Relaxed point defects in CaCdHfPbO6 (R3)

Each is one defect in a periodic cell, named by the atoms that it adds and removes. Nearby atoms may have rearranged, and its site needn't be the most stable one. Unless it was free, the lattice is the bulk crystal's, which may come from another functional.

One O vacancy (Ca7Cd7Hf7O41Pb7), relaxed in r2SCAN:
69
Lattice="2.8027 8.0906 -5.0728 -5.6054 6.4725 5.0728 8.408 1.6181 5.0728" pbc="T T T"
Hf 2.651 8.147 -3
Pb 5.5 9.577 -2.036
O 1.634 3.329 -1.39
O 2.169 6.739 -1.364
O 2.016 9.428 -1.428
O 7.676 9.48 -1.432
O -0.747 11.522 -1.384
Cd 0.034 6.468 -0.471
Cd 2.806 11.342 -0.453
Cd 5.67 6.322 -0.35
Ca 8.374 8.058 0.324
Ca 0.009 3.268 0.392
Ca 0.021 12.957 0.395
Ca 2.697 8.049 0.514
O 0.981 1.361 1.164
O 6.227 8.021 1.225
O 9.317 9.923 1.238
O 6.623 5.07 1.326
O 1.043 5.159 1.275
O -1.649 6.255 1.283
O 3.957 6.252 1.285
O 0.603 8.053 1.283
O 3.811 9.922 1.265
O -1.799 10.013 1.292
O 1.128 11.106 1.279
O 6.707 11.15 1.31
O 3.483 12.859 1.347
O 3.425 3.089 1.384
O -2.071 12.924 1.39
Hf 2.795 4.778 2.245
Hf 8.436 4.843 2.219
Hf -2.789 4.87 2.212
Hf -0.023 9.729 2.234
Hf 5.593 9.708 2.193
Pb 0.011 6.483 2.805
Pb 5.598 6.471 2.799
Pb 2.802 11.341 2.769
Pb -2.804 11.363 2.798
Pb 8.386 11.35 2.799
O 1.969 6.331 3.632
O 7.666 3.433 3.662
O 2.01 3.557 3.724
O -1.169 4.909 3.658
O 4.422 4.933 3.691
O -3.645 6.223 3.66
O 7.551 6.249 3.659
O -0.776 8.291 3.669
O 4.888 8.289 3.672
O 1.614 9.803 3.678
O 7.258 9.758 3.652
O -0.874 11.083 3.705
O 4.736 11.051 3.669
O 1.975 13.14 3.652
O 4.483 14.576 3.673
Cd 5.598 3.251 4.58
Cd 2.826 8.142 4.622
Cd 5.612 12.923 4.614
Cd -2.826 8.082 4.714
Ca 2.785 4.908 5.482
Ca -0.053 9.642 5.516
Ca 5.64 9.703 5.479
O -1.73 6.708 6.276
O 6.284 4.758 6.396
O 3.851 6.762 6.353
O 1.164 7.88 6.354
O 3.508 9.649 6.375
O 3.929 12.777 6.379
Hf -0.04 6.52 7.266
Pb 2.811 8.078 7.872
